Relaxed structures from a DFT study of these cases:
- an N dangling bond (backed by two Si) with added H near the interface of nitrided SiO2 on Si(001)
- an N dangling bond (backed by two Si) near the interface of nitrided SiO2 on Si(001)

They can include metastable forms and reference structures, such as a clean host or a free molecule. Learned potentials proposed many of the starting structures, and made any amorphous part.

A periodic cell (H6N9O79Si169, charge -1), relaxed in r2SCAN:
263
Lattice="12.1738 0 0 0 12.1738 0 0.1774 0.0424 29.7856" pbc="T T T"
O 0.711 5.818 0.154
O 4.87 9.875 0.192
Si 10.68 11.749 0.316
Si 1.599 0.312 0.359
O 7.225 2.573 0.361
Si 8.76 3.068 0.581
Si 4.002 5.397 0.564
Si 10.744 7.911 0.581
Si 6.364 10.403 0.618
Si 5.785 1.907 0.699
O 1.223 3.472 0.719
Si 8.453 7.02 0.677
Si 3.409 9.317 0.699
Si 0.04 6.377 1.579
Si 9.795 1.273 1.746
Si 1.394 2.22 1.758
Si 10.918 9.897 1.803
Si 4.845 3.675 1.903
Si 8.589 4.999 1.874
Si 3.733 7.32 1.863
Si 7.34 8.658 1.895
Si 6.101 0.043 2.045
Si 2.403 10.957 1.968
Si 11.641 1.836 3.121
Si 10.535 5.455 3.094
Si 1.827 6.769 3.128
Si 8.034 0.621 3.233
Si 6.728 4.335 3.196
Si 5.544 7.927 3.231
Si 9.155 9.285 3.247
Si 0.582 10.303 3.24
Si 3.075 2.969 3.254
Si 4.227 11.639 3.314
Si 0.031 0.017 4.541
Si 7.377 2.483 4.535
Si 11.044 3.654 4.521
Si 2.423 4.886 4.484
Si 9.846 7.331 4.456
Si 6.136 6.114 4.598
Si 1.241 8.511 4.593
Si 4.891 9.756 4.576
Si 3.696 1.247 4.697
Si 8.577 11.024 4.669
Si 9.205 3.076 5.896
Si 0.656 4.274 5.912
Si 4.265 5.483 5.883
Si 8.016 6.718 5.873
Si 11.597 7.91 5.927
Si 3.082 9.126 5.935
Si 6.719 10.372 5.945
Si 1.835 0.611 5.961
Si 5.575 1.856 5.952
Si 10.428 11.598 5.971
Si 6.141 0.015 7.311
Si 9.803 1.257 7.289
Si 1.258 2.461 7.294
Si 4.916 3.683 7.28
Si 8.598 4.901 7.267
Si 0.045 6.09 7.284
Si 3.688 7.291 7.284
Si 7.37 8.525 7.262
Si 11.018 9.739 7.297
Si 2.473 10.947 7.295
Si 7.987 0.611 8.642
Si 3.095 3.051 8.648
Si 6.754 4.297 8.628
Si 5.538 7.897 8.625
Si 9.181 9.131 8.643
Si 4.305 11.562 8.647
Si 11.62 1.849 8.659
Si 10.408 5.497 8.653
Si 1.871 6.687 8.658
Si 0.672 10.317 8.664
Si 3.689 1.211 9.994
Si 7.373 2.448 9.968
Si 11.032 3.681 10.008
Si 2.511 4.878 10.031
Si 6.155 6.104 10.028
Si 9.789 7.314 10.024
Si 1.264 8.493 10.044
Si 4.908 9.717 9.995
Si 8.581 10.95 10.003
Si 0.063 12.164 9.983
Si 5.539 1.823 11.303
Si 9.202 3.064 11.329
Si 6.741 10.319 11.34
Si 10.428 11.54 11.34
Si 1.876 0.57 11.364
Si 0.686 4.253 11.382
Si 4.335 5.512 11.41
Si 7.98 6.692 11.406
Si 11.602 7.905 11.409
Si 3.094 9.099 11.398
Si 9.845 1.226 12.63
Si 6.096 12.155 12.647
Si 1.314 2.402 12.712
Si 5 3.643 12.683
Si 12.22 6.06 12.75
Si 8.601 4.841 12.751
Si 3.721 7.327 12.831
Si 7.355 8.525 12.753
Si 11.005 9.749 12.769
Si 2.434 10.909 12.757
Si 7.975 0.625 13.874
Si 11.659 1.765 14.049
Si 3.198 3.003 14.005
Si 4.285 11.518 14.048
Si 6.791 4.205 14.117
Si 10.431 5.382 14.134
Si 1.83 6.693 14.133
Si 9.174 9.149 14.113
Si 5.583 7.942 14.198
Si 0.625 10.314 14.202
Si 2.517 4.789 15.332
Si 8.546 11.095 15.329
Si 3.774 1.189 15.387
Si 7.429 2.321 15.388
Si 9.816 7.257 15.39
Si 11.051 3.517 15.491
Si 6.188 6.006 15.487
Si 12.207 12.178 15.546
Si 1.191 8.471 15.596
Si 4.975 9.838 15.56
Si 5.769 1.238 16.643
Si 9.391 2.362 16.703
Si 0.889 3.813 16.697
Si 4.18 5.735 16.676
Si 7.955 6.926 16.727
Si 6.635 11.176 16.72
Si 10.143 12.122 16.727
Si 1.895 0.863 16.755
Si 3.2 8.819 16.794
Si 11.405 8.03 16.914
O 3.725 7.276 16.983
O 7.288 8.447 17.011
H 10.848 9.41 16.961
O 1.41 2.356 17.282
O 0.7 4.85 17.936
H 5.587 1.8 18.007
O 2.388 12.084 17.994
O 9.072 3.159 18.142
O 4.224 4.978 18.125
N 10.001 11.281 18.273
N 3.027 9.396 18.431
N 7.205 10.738 18.374
Si 7.045 9.031 18.526
O 0.483 10.452 18.486
Si 2.049 10.749 18.875
Si 8.42 6.619 19.025
O 5.567 8.625 18.991
Si 8.5 11.598 19.121
O 8.234 1.03 19.287
Si 11.211 7.416 19.278
Si 11.242 10.54 19.267
O 8.133 8.208 19.426
Si 8.42 2.629 19.542
Si 0.836 5.139 19.524
O 7.149 5.748 19.499
Si 3.805 5.397 19.646
Si 4.058 8.547 19.559
N 9.959 6.153 19.685
O 0.444 6.711 19.743
O 3.693 6.99 19.758
O 6.937 3.205 19.889
O 2.335 4.809 20.018
N 10.986 8.969 20.087
O 11.875 4.262 20.27
O 2.216 11.018 20.447
O 11.349 11.669 20.447
Si 6.552 4.651 20.524
O 4.947 4.788 20.614
O 8.777 11.096 20.638
Si 10.375 4.74 20.716
N 9.406 3.25 20.836
O 3.966 9.2 21.008
Si 10.085 11.641 21.471
Si 3.131 10.419 21.683
Si 10.741 8.974 21.831
O 7.318 4.984 21.911
O 9.8 0.862 22.135
O 10.524 5.312 22.243
O 9.43 8.148 22.282
O 4.15 11.434 22.294
Si 9.327 2.38 22.382
O 10.473 10.455 22.466
O 12.05 8.447 22.617
H 2.777 1.007 22.761
O 2.137 9.777 22.787
O 5.691 0.893 23.097
O 7.898 2.289 23.142
Si 4.051 0.589 23.407
O 10.453 2.992 23.357
Si 7.021 5.639 23.361
O 5.438 5.457 23.491
O 7.371 7.219 23.492
O 0.462 4.476 23.64
Si 11.03 4.486 23.552
Si 0.943 9.151 23.628
Si 8.679 8.162 23.731
Si 6.89 1.337 24.039
O 2.932 5.259 24.114
O 3.938 2.12 24.288
O 8.337 9.652 24.295
O 7.753 0.056 24.534
O 7.822 4.81 24.494
O 1.447 7.971 24.613
O 0.28 10.293 24.555
Si 4.412 5.488 24.718
H 9.547 7.516 24.712
Si 1.587 4.67 24.779
O 3.922 11.761 24.778
O 10.39 5.068 24.916
Si 8.624 11.026 25.13
O 10.188 11.488 25.083
O 6.28 2.077 25.404
O 4.573 6.943 25.412
Si 4.719 2.623 25.567
O 1.819 3.333 25.638
Si 8.972 4.709 25.626
O 4.755 4.266 25.727
O 5.246 9.582 25.725
Si 11.586 10.975 25.715
O 1.078 5.711 25.889
Si 0.901 7.286 25.968
Si 4.233 10.851 26.028
O 11.5 7.519 26.225
O 9.062 3.23 26.276
Si 5.257 8.073 26.348
O 0.275 12.129 26.447
O 6.751 7.614 26.731
O 2.893 10.132 26.662
O 8.278 10.788 26.699
O 8.645 5.761 26.791
O 11.227 9.963 26.922
N 3.816 2.166 27.017
Si 2.297 2.967 27.133
O 1.705 7.85 27.24
O 4.818 11.796 27.245
O 9.226 8.268 27.301
Si 10.82 8.473 27.329
H 7.315 1.347 27.389
Si 8.103 7.123 27.444
O 10.817 1.599 27.531
Si 9.389 2.329 27.583
O 4.314 8.133 27.672
Si 2.86 8.867 27.674
Si 12.235 0.882 27.758
N 8.225 1.097 27.765
O 1.197 2.005 27.795
Si 4.212 0.883 28.072
O 2.267 4.288 28.104
Si 8.406 11.603 28.091
O 11.373 8.151 28.805
O 9.499 3.356 28.856
O 9.83 11.41 28.878
O 2.955 0.416 29.001
O 7.866 6.85 29.017
O 7.292 10.916 29.049
O 5.361 1.431 29.072
H 5.059 5.645 29.169
O 2.572 9.274 29.206
N 0.199 0.11 29.336
Si 2.044 4.735 29.648

A periodic cell (H6N9O79Si169, charge -1), relaxed in r2SCAN:
263
Lattice="12.1738 0 0 0 12.1738 0 0.1774 0.0424 29.7856" pbc="T T T"
O 0.724 5.796 0.141
O 4.857 9.851 0.181
O 7.212 2.596 0.34
Si 10.678 11.736 0.322
Si 1.589 0.31 0.365
Si 8.758 3.064 0.569
Si 4.011 5.393 0.561
Si 10.749 7.898 0.576
Si 6.352 10.38 0.61
Si 5.773 1.928 0.685
O 1.25 3.446 0.685
Si 8.462 7.012 0.695
Si 3.403 9.292 0.718
Si 0.051 6.363 1.564
Si 9.787 1.269 1.737
Si 1.392 2.219 1.759
Si 10.926 9.886 1.8
Si 4.844 3.678 1.913
Si 8.596 4.988 1.877
Si 3.741 7.304 1.878
Si 7.339 8.652 1.899
Si 6.093 0.044 2.01
Si 2.404 10.951 1.962
Si 11.633 1.841 3.113
Si 10.543 5.452 3.09
Si 1.826 6.762 3.127
Si 8.021 0.62 3.219
Si 6.732 4.334 3.2
Si 5.549 7.923 3.241
Si 9.157 9.285 3.244
Si 0.584 10.304 3.24
Si 3.07 2.971 3.257
Si 4.229 11.643 3.302
Si 0.029 0.022 4.534
Si 7.375 2.48 4.533
Si 11.044 3.655 4.522
Si 2.421 4.886 4.488
Si 9.849 7.332 4.451
Si 6.142 6.112 4.604
Si 1.244 8.511 4.589
Si 4.892 9.761 4.571
Si 3.696 1.247 4.693
Si 8.573 11.028 4.659
Si 9.203 3.078 5.893
Si 0.655 4.275 5.914
Si 4.266 5.486 5.884
Si 8.021 6.722 5.873
Si 11.598 7.914 5.923
Si 3.083 9.131 5.93
Si 6.72 10.377 5.941
Si 1.834 0.615 5.957
Si 5.573 1.859 5.95
Si 10.425 11.605 5.963
Si 6.141 0.02 7.309
Si 9.803 1.262 7.286
Si 1.259 2.464 7.293
Si 4.917 3.687 7.279
Si 8.599 4.905 7.266
Si 0.045 6.096 7.282
Si 3.69 7.297 7.281
Si 7.372 8.531 7.259
Si 11.018 9.746 7.29
Si 2.473 10.952 7.291
Si 7.986 0.62 8.639
Si 3.096 3.058 8.647
Si 6.755 4.305 8.626
Si 5.539 7.906 8.622
Si 9.183 9.14 8.64
Si 4.304 11.57 8.644
Si 11.619 1.856 8.657
Si 10.409 5.504 8.651
Si 1.872 6.696 8.654
Si 0.671 10.325 8.66
Si 3.691 1.22 9.993
Si 7.375 2.458 9.966
Si 11.033 3.689 10.005
Si 2.513 4.887 10.028
Si 6.156 6.113 10.025
Si 9.791 7.323 10.021
Si 1.265 8.502 10.04
Si 4.908 9.725 9.992
Si 8.581 10.96 9.999
Si 0.064 12.173 9.98
Si 5.54 1.837 11.301
Si 9.203 3.077 11.329
Si 6.742 10.33 11.336
Si 10.428 11.553 11.336
Si 1.877 0.582 11.362
Si 0.689 4.263 11.378
Si 4.335 5.525 11.408
Si 7.981 6.705 11.403
Si 11.604 7.916 11.406
Si 3.094 9.11 11.396
Si 9.85 1.24 12.628
Si 6.097 12.168 12.641
Si 1.316 2.416 12.711
Si 5 3.658 12.682
Si 12.226 6.071 12.745
Si 7.356 8.538 12.75
Si 8.601 4.856 12.75
Si 3.721 7.34 12.83
Si 11.004 9.763 12.763
Si 2.434 10.922 12.753
Si 7.978 0.637 13.867
Si 11.662 1.78 14.05
Si 3.198 3.021 14.007
Si 4.286 11.535 14.041
Si 6.789 4.227 14.117
Si 10.437 5.396 14.129
Si 1.831 6.708 14.135
Si 9.175 9.164 14.11
Si 5.584 7.96 14.196
Si 0.621 10.333 14.196
Si 2.522 4.806 15.341
Si 8.548 11.111 15.326
Si 3.771 1.204 15.382
Si 7.428 2.336 15.374
Si 9.828 7.271 15.382
Si 12.213 0.021 15.548
Si 11.055 3.536 15.49
Si 6.187 6.029 15.492
Si 1.191 8.495 15.586
Si 4.973 9.857 15.553
Si 5.768 1.257 16.631
Si 9.388 2.378 16.689
Si 0.891 3.832 16.704
Si 4.177 5.772 16.688
Si 7.967 6.947 16.717
Si 6.633 11.196 16.71
Si 10.147 12.138 16.725
Si 1.9 0.878 16.765
Si 3.19 8.856 16.789
Si 11.409 8.058 16.908
O 3.699 7.306 16.961
O 7.337 8.483 16.984
H 10.852 9.439 16.952
O 1.409 2.375 17.279
H 5.588 1.824 17.993
O 0.704 4.861 17.951
O 2.4 12.118 18.001
O 9.05 3.18 18.123
O 4.222 5.06 18.157
N 10.008 11.305 18.274
N 3.025 9.437 18.404
N 7.205 10.759 18.364
Si 7.045 9.049 18.5
O 0.504 10.495 18.509
O 5.561 8.619 18.902
Si 2.079 10.791 18.923
Si 8.419 6.645 19.019
Si 8.501 11.615 19.112
O 8.222 1.048 19.279
Si 11.208 7.447 19.273
Si 11.261 10.571 19.271
O 8.124 8.231 19.418
Si 8.399 2.649 19.518
Si 0.836 5.174 19.535
O 7.159 5.767 19.504
Si 4.071 8.648 19.559
Si 3.803 5.495 19.675
N 9.957 6.177 19.68
O 0.437 6.743 19.74
O 3.699 7.085 19.821
O 6.917 3.226 19.88
O 2.338 4.882 20.041
N 10.983 8.996 20.084
O 11.874 4.297 20.287
Si 6.544 4.676 20.518
O 2.286 11.055 20.467
O 11.342 11.696 20.455
O 4.945 4.847 20.628
O 8.766 11.118 20.634
Si 10.363 4.762 20.707
N 9.39 3.263 20.815
O 4.061 9.437 20.918
Si 10.077 11.65 21.468
Si 10.746 8.988 21.827
Si 3.253 10.626 21.849
O 7.315 4.975 21.915
O 9.787 0.87 22.138
O 10.482 5.316 22.245
Si 9.277 2.379 22.343
O 9.431 8.155 22.267
O 3.113 0.106 22.381
O 10.461 10.465 22.467
O 12.042 8.452 22.625
O 2.154 9.761 22.745
H 4.48 10.522 22.729
O 7.806 2.232 23.044
O 5.697 0.624 23.093
O 10.344 3.004 23.373
Si 7.014 5.635 23.36
Si 4.123 0.49 23.549
Si 10.97 4.48 23.55
O 5.421 5.488 23.463
O 7.39 7.204 23.509
O 0.404 4.44 23.63
Si 0.98 9.156 23.594
Si 8.7 8.15 23.723
Si 6.89 1.246 23.984
O 2.885 5.254 24.039
O 3.824 1.993 24.175
O 8.353 9.636 24.304
O 7.807 0.05 24.543
O 7.776 4.778 24.506
O 1.453 7.963 24.599
O 0.318 10.281 24.559
Si 1.551 4.666 24.737
Si 4.362 5.472 24.656
H 9.578 7.504 24.693
O 10.351 5.054 24.927
O 4.002 11.674 24.856
Si 8.666 11.003 25.133
O 10.221 11.473 25.08
O 6.172 2.01 25.273
O 4.529 6.877 25.443
Si 4.625 2.552 25.472
O 1.828 3.329 25.591
O 4.668 4.181 25.593
Si 8.938 4.669 25.631
Si 11.615 10.946 25.712
O 5.27 9.508 25.814
O 1.069 5.699 25.861
Si 0.888 7.278 25.939
Si 4.276 10.771 26.13
O 11.487 7.497 26.203
O 9.02 3.182 26.268
Si 5.235 7.982 26.395
O 0.298 12.097 26.461
O 2.915 10.09 26.73
O 8.308 10.779 26.699
O 8.632 5.702 26.817
O 6.724 7.511 26.761
N 3.763 2.097 26.93
O 11.223 9.935 26.912
Si 2.267 2.954 27.098
O 1.674 7.822 27.235
O 9.208 8.23 27.27
Si 10.804 8.445 27.31
O 4.837 11.77 27.307
O 10.779 1.537 27.499
Si 8.102 7.074 27.457
H 7.25 1.349 27.644
Si 9.367 2.296 27.584
O 4.28 8.041 27.71
Si 2.839 8.8 27.713
Si 12.218 0.864 27.751
N 8.207 1.071 27.829
O 1.144 2.027 27.762
Si 4.196 0.886 28.063
O 2.298 4.266 28.079
Si 8.412 11.571 28.105
O 9.507 3.338 28.841
O 11.347 8.121 28.789
O 9.832 11.365 28.89
O 2.935 0.448 28.993
O 5.328 1.516 29.035
O 7.883 6.83 29.034
O 7.282 10.872 29.033
H 5.085 5.638 29.178
O 2.547 9.206 29.241
N 0.192 0.114 29.336
Si 2.062 4.719 29.627

A periodic cell (H6N9O79Si169, charge -1), relaxed in r2SCAN:
263
Lattice="12.1738 0 0 0 12.1738 0 0.1774 0.0424 29.7856" pbc="T T T"
O 0.76 5.741 0.009
O 4.857 9.826 0.196
Si 1.58 0.34 0.309
Si 10.67 11.688 0.339
O 7.201 2.575 0.369
Si 3.992 5.334 0.473
Si 8.758 3.02 0.562
Si 10.77 7.843 0.576
Si 6.357 10.342 0.612
Si 5.779 1.878 0.744
Si 8.489 6.973 0.737
Si 3.398 9.275 0.723
O 1.233 3.488 0.759
Si 0.109 6.28 1.45
Si 9.789 1.232 1.746
Si 1.389 2.21 1.753
Si 3.752 7.249 1.821
Si 10.947 9.839 1.804
Si 4.83 3.666 1.894
Si 8.614 4.941 1.887
Si 7.352 8.626 1.909
Si 2.417 10.974 1.926
Si 6.13 12.171 2.046
Si 11.638 1.816 3.112
Si 10.585 5.423 3.052
Si 1.839 6.715 3.07
Si 8.043 0.595 3.246
Si 6.728 4.306 3.187
Si 5.542 7.89 3.215
Si 9.174 9.263 3.247
Si 0.609 10.299 3.219
Si 3.075 2.945 3.252
Si 4.237 11.62 3.3
Si 9.869 7.301 4.429
Si 7.377 2.465 4.535
Si 11.056 3.641 4.511
Si 2.427 4.866 4.471
Si 1.261 8.48 4.54
Si 0.038 12.177 4.531
Si 6.148 6.092 4.589
Si 4.893 9.731 4.556
Si 3.71 1.229 4.689
Si 8.596 11.002 4.673
Si 1.842 0.606 5.95
Si 9.21 3.075 5.885
Si 0.663 4.268 5.905
Si 4.268 5.474 5.87
Si 8.032 6.709 5.855
Si 11.616 7.907 5.896
Si 3.083 9.108 5.912
Si 6.723 10.36 5.929
Si 5.578 1.847 5.953
Si 10.442 11.594 5.971
Si 7.382 8.52 7.247
Si 9.812 1.262 7.282
Si 1.266 2.46 7.286
Si 4.919 3.682 7.273
Si 8.605 4.902 7.258
Si 0.054 6.095 7.269
Si 3.696 7.287 7.27
Si 11.035 9.733 7.284
Si 2.478 10.938 7.276
Si 6.148 12.18 7.302
Si 7.991 0.62 8.633
Si 3.097 3.063 8.643
Si 6.756 4.308 8.618
Si 10.415 5.513 8.641
Si 1.876 6.699 8.646
Si 5.544 7.905 8.61
Si 9.192 9.14 8.63
Si 4.306 11.567 8.633
Si 11.625 1.865 8.654
Si 0.68 10.327 8.657
Si 3.693 1.224 9.982
Si 7.375 2.463 9.958
Si 11.039 3.704 10.001
Si 2.514 4.897 10.024
Si 6.158 6.118 10.019
Si 9.796 7.33 10.019
Si 1.273 8.507 10.036
Si 4.912 9.727 9.982
Si 8.59 10.963 9.992
Si 0.071 12.181 9.975
Si 5.536 1.853 11.294
Si 9.201 3.095 11.318
Si 6.742 10.344 11.326
Si 10.434 11.567 11.332
Si 1.882 0.603 11.361
Si 0.689 4.289 11.381
Si 4.335 5.542 11.404
Si 7.98 6.721 11.397
Si 11.61 7.931 11.405
Si 3.099 9.124 11.392
Si 9.852 1.262 12.617
Si 6.095 12.184 12.629
Si 1.324 2.445 12.711
Si 4.996 3.678 12.679
Si 8.599 4.875 12.743
Si 7.351 8.556 12.745
Si 2.438 10.942 12.747
Si 12.23 6.098 12.759
Si 3.724 7.359 12.831
Si 11.011 9.779 12.761
Si 7.972 0.667 13.848
Si 11.663 1.82 14.039
Si 3.198 3.063 14.02
Si 4.284 11.563 14.039
Si 6.782 4.258 14.112
Si 10.426 5.426 14.127
Si 9.171 9.189 14.098
Si 1.841 6.742 14.152
Si 5.58 7.987 14.202
Si 0.628 10.36 14.194
Si 8.544 11.142 15.304
Si 3.772 1.236 15.38
Si 7.426 2.367 15.357
Si 2.537 4.851 15.375
Si 9.799 7.299 15.38
Si 12.207 0.058 15.53
Si 11.061 3.575 15.487
Si 6.181 6.056 15.501
Si 1.201 8.535 15.606
Si 4.976 9.895 15.56
Si 5.772 1.294 16.624
Si 1.886 0.925 16.743
Si 9.384 2.424 16.669
Si 0.893 3.878 16.717
Si 4.187 5.836 16.732
Si 7.944 6.985 16.737
Si 6.64 11.239 16.699
Si 10.133 12.188 16.69
Si 3.205 8.909 16.825
Si 11.394 8.085 16.884
H 10.814 9.456 16.934
O 3.727 7.374 17.035
O 7.256 8.499 17.027
O 1.406 2.412 17.282
H 5.598 1.858 17.989
O 0.729 4.888 17.983
O 2.36 12.169 18.013
O 9.045 3.235 18.098
O 4.248 5.187 18.229
N 9.985 11.356 18.238
O 0.449 10.498 18.383
N 7.21 10.822 18.36
Si 7.061 9.12 18.532
N 3.034 9.507 18.468
Si 1.983 10.82 18.84
Si 8.433 6.705 19.035
O 5.591 8.756 19.057
Si 8.502 11.686 19.101
Si 11.215 7.488 19.241
Si 11.228 10.597 19.204
O 8.226 1.116 19.282
O 8.163 8.303 19.417
Si 8.412 2.72 19.507
Si 0.86 5.246 19.556
O 7.165 5.868 19.566
Si 4.095 8.768 19.644
Si 3.832 5.613 19.748
N 9.976 6.228 19.679
O 0.458 6.819 19.716
O 6.933 3.308 19.87
O 3.74 7.216 19.967
N 10.998 9.04 20.044
O 2.363 5.003 20.085
O 11.908 4.382 20.331
O 1.996 11.069 20.434
O 11.37 11.726 20.378
Si 6.567 4.741 20.553
O 8.793 11.175 20.615
Si 10.383 4.828 20.726
O 4.967 4.927 20.676
N 9.424 3.325 20.788
O 4.065 9.661 21
Si 10.126 11.698 21.422
Si 2.939 10.625 21.68
Si 10.77 9.037 21.787
O 7.345 4.986 21.95
O 9.884 0.928 22.076
O 9.453 8.217 22.225
Si 9.353 2.424 22.305
O 10.469 5.373 22.267
O 3.484 11.993 22.338
O 10.524 10.519 22.421
O 12.073 8.496 22.58
O 2.181 9.742 22.787
O 7.886 2.253 22.994
O 5.856 0.56 23.07
O 10.425 3.034 23.329
O 5.429 5.666 23.41
Si 7.031 5.672 23.385
O 7.486 7.217 23.534
Si 4.33 0.376 23.6
Si 10.981 4.531 23.57
Si 0.959 9.134 23.637
O 0.405 4.557 23.664
Si 8.778 8.183 23.713
Si 7.013 1.267 23.967
O 2.887 5.296 23.981
O 3.915 1.815 24.226
O 8.39 9.657 24.287
O 7.928 0.084 24.533
O 7.723 4.777 24.543
Si 4.365 5.496 24.595
H 9.723 7.566 24.634
O 1.414 7.929 24.607
O 0.371 10.299 24.575
O 4.21 11.41 24.744
Si 1.599 4.674 24.755
O 10.296 5.03 24.941
O 10.281 11.454 25.037
Si 8.73 11.009 25.134
O 6.277 2.035 25.207
O 4.756 4.164 25.402
Si 4.725 2.543 25.488
O 1.916 3.314 25.497
O 4.476 6.856 25.471
Si 8.898 4.607 25.653
Si 11.629 10.922 25.742
O 1.166 5.685 25.923
O 5.36 9.415 25.941
Si 0.88 7.24 25.975
O 8.973 3.101 26.243
O 11.468 7.399 26.209
Si 4.352 10.683 26.163
H 2.093 1.186 26.356
Si 5.216 7.881 26.477
O 0.263 12.038 26.553
O 2.956 10.026 26.69
O 8.372 10.78 26.692
O 6.674 7.33 26.833
Si 2.185 2.566 26.948
O 8.629 5.597 26.881
O 11.178 9.847 26.854
N 4.027 2.209 26.994
O 9.159 8.15 27.2
O 1.608 7.869 27.258
Si 10.754 8.37 27.28
O 4.824 11.746 27.294
O 10.586 1.317 27.464
Si 8.091 6.978 27.491
Si 9.267 2.217 27.581
Si 2.821 8.784 27.728
Si 12.111 0.883 27.774
O 0.775 2.238 27.828
O 4.228 7.962 27.765
N 8.096 1.024 27.903
Si 4.244 0.911 28.043
H 7.126 1.301 27.971
O 2.36 3.99 28.027
Si 8.395 11.531 28.127
O 9.479 3.27 28.82
O 11.272 8.089 28.772
O 2.875 0.568 28.893
O 9.794 11.287 28.943
O 7.253 10.786 29.002
O 5.362 1.327 29.14
O 7.919 6.794 29.075
H 5.153 5.583 29.163
O 2.539 9.244 29.24
N 12.333 0.101 29.349
Si 2.063 4.588 29.479
